Relaxed surfaces of Ni2Cu10AgAu11 (P4/mmm)

Miller indices refer to the conventional cell with roughly a = 5.6 Å, c = 21.6 Å. A slab's termination, or an adsorbate's site, needn't be the most stable one. Unless it was free, the lattice is the bulk crystal's, which may come from another functional.

A (001) slab (2 Ag, 22 Au, 20 Cu and 4 Ni atoms), relaxed in RPBE with the first 24 atoms held:
48
Lattice="5.8175 0 0 0 5.8175 0 0 0 34.0208" pbc="T T F"
Ag 0 0 5.877
Au 2.909 0 6.024
Au 0 2.909 6.024
Au 2.909 2.909 6.007
Cu 1.444 1.444 7.769
Cu 4.374 1.444 7.769
Cu 1.444 4.374 7.769
Cu 4.374 4.374 7.769
Ni 0 0 9.218
Ni 2.909 0 9.217
Ni 0 2.909 9.217
Ni 2.909 2.909 9.21
Cu 1.452 1.452 10.615
Cu 4.365 1.452 10.615
Cu 1.452 4.365 10.615
Cu 4.365 4.365 10.615
Au 2.909 0 12.395
Au 0 2.909 12.395
Au 2.909 2.909 12.397
Ag 0 0 12.455
Au 1.457 1.457 14.619
Au 4.361 1.457 14.619
Au 1.457 4.361 14.619
Au 4.361 4.361 14.619
Cu 0 0 16.421
Cu 2.909 0 16.429
Cu 0 2.909 16.429
Cu 2.909 2.909 16.441
Au 1.453 1.453 18.263
Au 4.364 1.453 18.263
Au 1.453 4.364 18.263
Au 4.364 4.364 18.263
Cu 0 0 20.095
Cu 2.909 0 20.095
Cu 0 2.909 20.095
Cu 2.909 2.909 20.095
Au 1.453 1.453 21.926
Au 4.364 1.453 21.926
Au 1.453 4.364 21.926
Au 4.364 4.364 21.926
Cu 0 0 23.773
Cu 2.909 0 23.771
Cu 0 2.909 23.771
Cu 2.909 2.909 23.77
Au 1.455 1.455 25.545
Au 4.363 1.455 25.545
Au 1.455 4.363 25.545
Au 4.363 4.363 25.545

A (001) slab with O added as an adsorbate (4 Ag, 44 Au, 40 Cu, 8 Ni and 1 O atoms), relaxed in RPBE with the first 48 atoms held:
97
Lattice="5.8175 5.8175 0 -5.8175 5.8175 0 0 0 34.0208" pbc="T T F"
Au -1.455 1.455 5.975
Au 1.455 1.455 5.975
Au -4.363 4.363 5.975
Au -1.455 4.363 5.975
Au 1.455 4.363 5.975
Au 4.363 4.363 5.975
Au -1.455 7.272 5.975
Au 1.455 7.272 5.975
Cu 0 0 7.748
Cu 0 2.909 7.75
Cu -2.909 5.817 7.75
Cu 0 5.817 7.748
Cu 2.909 5.817 7.75
Cu 0 8.726 7.75
Cu -2.909 2.909 7.751
Cu 2.909 2.909 7.751
Au -1.453 1.453 9.594
Au 1.453 1.453 9.594
Au -4.364 4.364 9.594
Au -1.453 4.364 9.594
Au 1.453 4.364 9.594
Au 4.364 4.364 9.594
Au -1.453 7.271 9.594
Au 1.453 7.271 9.594
Cu 0 0 11.426
Cu -2.909 2.909 11.426
Cu 0 2.909 11.426
Cu 2.909 2.909 11.426
Cu -2.909 5.817 11.426
Cu 0 5.817 11.426
Cu 2.909 5.817 11.426
Cu 0 8.726 11.426
Au -1.453 1.453 13.258
Au 1.453 1.453 13.258
Au -4.364 4.364 13.258
Au -1.453 4.364 13.258
Au 1.453 4.364 13.258
Au 4.364 4.364 13.258
Au -1.453 7.271 13.258
Au 1.453 7.271 13.258
Cu 0 0 15.1
Cu -2.909 2.909 15.08
Cu 0 2.909 15.092
Cu 2.909 2.909 15.08
Cu -2.909 5.817 15.092
Cu 0 5.817 15.1
Cu 2.909 5.817 15.092
Cu 0 8.726 15.092
Au -1.451 1.451 16.904
Au -4.362 4.362 16.9
Au -1.453 4.362 16.905
Au 1.455 4.362 16.897
Au -4.362 7.268 16.905
Au -1.451 7.269 16.904
Au 1.456 7.27 16.905
Au -1.451 10.18 16.905
Au -2.904 2.904 19.088
Au 0.015 2.905 19.135
Ag -5.806 5.806 19.098
Au -2.903 5.803 19.135
Ag 0.012 5.805 19.1
Au 2.913 5.802 19.135
Au -2.904 8.722 19.089
Au 0.015 8.721 19.135
Cu -1.469 1.469 20.88
Cu -4.331 4.331 20.947
Cu -1.465 4.322 20.914
Cu 1.491 4.327 20.941
Cu -4.327 7.281 20.914
Cu -1.47 7.287 20.882
Cu 1.496 7.282 20.914
Cu -1.463 10.145 20.914
Ni -0.017 5.834 22.25
Ni -0.017 0.017 22.263
Ni -0.012 2.858 22.315
Ni -2.867 5.827 22.308
Ni 2.959 5.829 22.315
Ni -0.009 8.685 22.308
Ni -2.871 2.871 22.377
Ni -2.871 8.689 22.378
Cu -4.392 4.392 23.722
Cu -1.392 4.388 23.743
Cu 1.432 4.385 23.673
Cu 1.43 7.21 23.743
Cu -1.401 1.401 23.839
Cu -4.383 7.221 23.76
Cu -1.401 7.219 23.815
Cu -1.403 10.2 23.76
Au -2.905 2.905 25.46
Au 0.003 2.903 25.506
Au -2.905 5.765 25.489
Au 2.914 5.814 25.506
Au -2.832 8.649 25.507
Au 0.053 8.723 25.489
Ag -5.797 5.797 25.695
Ag -0.012 5.83 25.738
O 1.55 4.268 26.586

A (001) slab with O2H added as an adsorbate (4 Ag, 44 Au, 40 Cu, 1 H, 8 Ni and 2 O atoms), relaxed in RPBE with the first 48 atoms held:
99
Lattice="5.8175 5.8175 0 -5.8175 5.8175 0 0 0 34.0208" pbc="T T F"
Ag 0 0 5.877
Ag 0 5.817 5.877
Au -2.909 2.909 6.007
Au 0 2.909 6.024
Au 2.909 2.909 6.007
Au -2.909 5.817 6.024
Au 2.909 5.817 6.024
Au 0 8.726 6.024
Cu -1.444 1.444 7.769
Cu 1.444 1.444 7.769
Cu -4.374 4.374 7.769
Cu -1.444 4.374 7.769
Cu 1.444 4.374 7.769
Cu 4.374 4.374 7.769
Cu -1.444 7.261 7.769
Cu 1.444 7.261 7.769
Ni 0 0 9.218
Ni -2.909 2.909 9.21
Ni 0 2.909 9.217
Ni 2.909 2.909 9.21
Ni -2.909 5.817 9.217
Ni 0 5.817 9.218
Ni 2.909 5.817 9.217
Ni 0 8.726 9.217
Cu -1.452 1.452 10.615
Cu 1.452 1.452 10.615
Cu -4.365 4.365 10.615
Cu -1.452 4.365 10.615
Cu 1.452 4.365 10.615
Cu 4.365 4.365 10.615
Cu -1.452 7.27 10.615
Cu 1.452 7.27 10.615
Au -2.909 2.909 12.397
Au 0 2.909 12.395
Au 2.909 2.909 12.397
Au -2.909 5.817 12.395
Au 2.909 5.817 12.395
Au 0 8.726 12.395
Ag 0 0 12.455
Ag 0 5.817 12.455
Au -1.457 1.457 14.619
Au 1.457 1.457 14.619
Au -4.361 4.361 14.619
Au -1.457 4.361 14.619
Au 1.457 4.361 14.619
Au 4.361 4.361 14.619
Au -1.457 7.274 14.619
Au 1.457 7.274 14.619
Cu 0.01 2.909 16.427
Cu 2.899 2.91 16.439
Cu -5.809 5.817 16.42
Cu -2.917 5.817 16.427
Cu 0.007 5.817 16.422
Cu 2.904 5.817 16.429
Cu 0.01 8.727 16.427
Cu 2.899 8.726 16.439
Au -1.451 1.455 18.249
Au -1.453 4.363 18.249
Au -1.453 7.273 18.247
Au -4.363 4.366 18.285
Au 1.455 4.366 18.278
Au -4.363 7.27 18.283
Au 1.455 7.269 18.278
Au -1.451 10.18 18.25
Cu -2.885 2.908 20.093
Cu -0.019 2.912 20.092
Cu -2.876 5.819 20.096
Cu -0.032 5.817 20.094
Cu 2.945 5.818 20.093
Cu 5.79 5.819 20.098
Cu -2.885 8.727 20.093
Cu -0.019 8.723 20.093
Au 1.457 1.457 21.893
Au -4.361 4.361 21.891
Au 1.458 4.374 21.888
Au 1.458 7.262 21.889
Au -1.451 1.462 21.956
Au -1.451 4.358 21.959
Au -1.45 7.277 21.958
Au -1.451 10.173 21.956
Cu -5.796 5.817 23.738
Cu -2.927 5.816 23.739
Cu 2.84 2.947 23.773
Cu 0.075 2.953 23.778
Cu 0.081 5.817 23.802
Cu 2.843 5.819 23.797
Cu 0.075 8.685 23.777
Cu 2.841 8.689 23.776
Au -1.428 1.461 25.482
Au -1.477 4.359 25.486
Au -4.363 7.233 25.55
Au -1.478 7.278 25.482
Au -1.429 10.176 25.48
Au -4.363 4.405 25.554
Au 1.455 4.263 25.674
Au 1.452 7.375 25.668
O 1.68 5.814 27.372
O 0.562 5.841 28.333
H 0.996 5.408 29.093
